Relaxed structures: CdSe/Zn0.5625Mg0.4375Se0.8125Te0.1875 on ZnTe(110)

Each layer is strained to the substrate's lattice, and an alloy is one quasirandom cell.

Bulk Zn0.5625Mg0.4375Se0.8125Te0.1875, strained in its (110) plane (7 Mg, 13 Se, 3 Te and 9 Zn atoms), relaxed in r2SCAN+rVV10:
32
Lattice="8.6083 0 0 0 12.174 0 0 0 8.0709" pbc="T T T"
Se 6.49 4.51 1.029
Mg 4.31 6.037 1.044
Zn 4.347 0.045 1.063
Se 2.093 4.587 1.109
Zn 8.571 5.945 1.115
Se 2.186 10.823 1.051
Se 6.437 10.752 1.104
Zn 8.581 12.095 1.12
Se 8.591 1.519 3.012
Se 4.312 1.625 2.965
Zn 2.115 2.926 2.962
Zn 6.476 2.976 2.986
Se 8.5 7.588 3.002
Se 4.385 7.737 2.997
Mg 2.125 9.1 3.001
Zn 6.466 9.132 2.991
Zn 8.479 6.007 4.934
Se 6.497 10.68 4.942
Zn 8.581 12.091 4.924
Mg 4.316 0.013 4.996
Se 6.49 4.475 5.004
Te 2.124 4.593 4.98
Mg 4.47 6.144 5.012
Se 2.105 10.751 4.996
Te 8.528 1.443 7.061
Se 4.41 1.527 7.12
Zn 6.427 3.047 7.073
Te 8.592 7.535 7.083
Se 4.313 7.664 7.088
Mg 2.232 9.229 7.081
Mg 6.375 9.224 7.087
Mg 2.242 2.963 7.203

A superlattice of the two layers (32 Cd, 14 Mg, 58 Se, 6 Te and 18 Zn atoms), relaxed in r2SCAN:
128
Lattice="8.6083 0 0 0 12.174 0 0 0 33.5278" pbc="T T T"
Se 6.411 4.449 0.988
Cd 4.334 0.042 1.098
Cd 8.588 5.966 1.139
Cd 4.323 6.101 1.065
Se 2.196 10.62 1.101
Se 6.423 10.588 1.126
Se 2.194 4.507 1.161
Cd 8.597 12.088 1.19
Cd 6.457 3.006 3.227
Se 0.006 1.472 3.329
Se 4.314 1.464 3.318
Cd 2.167 3.002 3.337
Se 0.008 7.524 3.292
Se 4.313 7.526 3.292
Cd 2.165 9.073 3.259
Cd 6.46 9.061 3.293
Se 6.473 4.49 5.432
Se 2.158 4.507 5.505
Cd 0.006 6.046 5.49
Cd 4.321 6.025 5.475
Se 2.158 10.571 5.451
Se 6.473 10.572 5.469
Cd 0.011 12.12 5.492
Cd 4.317 12.101 5.478
Cd 6.467 2.991 7.622
Se 4.317 7.538 7.646
Cd 2.164 9.076 7.639
Se 0.009 1.449 7.666
Se 4.32 1.442 7.651
Cd 2.166 2.977 7.663
Se 0.01 7.539 7.671
Cd 6.468 9.077 7.654
Se 2.165 4.492 9.831
Se 6.467 4.483 9.815
Cd 0.009 6.024 9.846
Cd 4.319 6.026 9.821
Se 2.166 10.58 9.82
Se 6.468 10.578 9.833
Cd 0.011 12.116 9.843
Cd 4.319 12.12 9.84
Se 4.317 1.444 12.024
Se 0.006 1.452 12.016
Cd 2.165 2.983 12.003
Cd 6.463 2.995 12.008
Se 0.01 7.523 12.03
Se 4.314 7.528 11.999
Cd 2.161 9.065 11.991
Cd 6.468 9.064 12.004
Se 2.158 4.489 14.176
Se 6.461 4.49 14.197
Cd 0.007 6.039 14.229
Cd 4.308 6.041 14.188
Se 2.154 10.571 14.167
Se 6.461 10.564 14.182
Cd 0 12.107 14.183
Cd 4.311 12.109 14.205
Cd 2.133 2.974 16.349
Se 4.307 1.428 16.4
Se 8.598 1.402 16.389
Cd 6.469 2.987 16.385
Se 0.001 7.517 16.436
Se 4.296 7.555 16.362
Cd 2.141 9.125 16.387
Cd 6.462 9.1 16.394
Zn 4.318 0.03 18.427
Se 2.062 4.649 18.417
Mg 4.302 6.049 18.433
Zn 8.578 6.064 18.431
Se 2.146 10.854 18.424
Zn 8.587 12.172 18.409
Se 6.514 4.634 18.486
Se 6.453 10.804 18.451
Se 8.58 1.577 20.327
Se 4.304 1.681 20.288
Zn 2.098 2.99 20.268
Se 8.5 7.666 20.344
Se 4.368 7.809 20.337
Zn 6.463 9.194 20.342
Zn 6.472 3.043 20.387
Mg 2.107 9.161 20.378
Zn 8.579 12.157 22.247
Mg 4.321 0.085 22.32
Te 2.118 4.653 22.298
Zn 8.471 6.065 22.267
Se 6.489 10.749 22.288
Se 2.11 10.826 22.348
Se 6.464 4.553 22.383
Mg 4.445 6.227 22.354
Te 8.526 1.515 24.389
Zn 6.407 3.107 24.43
Te 8.584 7.605 24.407
Se 4.302 7.739 24.433
Mg 2.218 9.301 24.419
Mg 6.37 9.293 24.423
Se 4.397 1.582 24.451
Mg 2.249 3.034 24.53
Se 6.48 4.579 26.444
Zn 4.336 0.099 26.462
Se 2.1 4.651 26.512
Zn 8.57 6.006 26.497
Mg 4.314 6.117 26.46
Se 6.43 10.81 26.51
Se 2.174 10.873 26.47
Zn 8.577 12.158 26.514
Se 8.582 1.576 28.416
Se 4.302 1.684 28.358
Zn 2.104 2.99 28.372
Zn 6.465 3.036 28.395
Se 8.496 7.65 28.393
Se 4.367 7.806 28.415
Mg 2.108 9.169 28.433
Zn 6.458 9.189 28.398
Zn 8.47 6.063 30.322
Zn 8.581 12.156 30.341
Mg 4.321 0.069 30.37
Se 6.473 4.55 30.398
Te 2.112 4.654 30.399
Mg 4.448 6.2 30.415
Se 6.492 10.748 30.351
Se 2.11 10.818 30.428
Zn 6.4 3.103 32.442
Te 8.582 7.631 32.43
Te 8.536 1.548 32.455
Se 4.403 1.609 32.457
Se 4.312 7.728 32.474
Mg 2.227 9.245 32.472
Mg 6.367 9.268 32.47
Mg 2.27 3.028 32.621
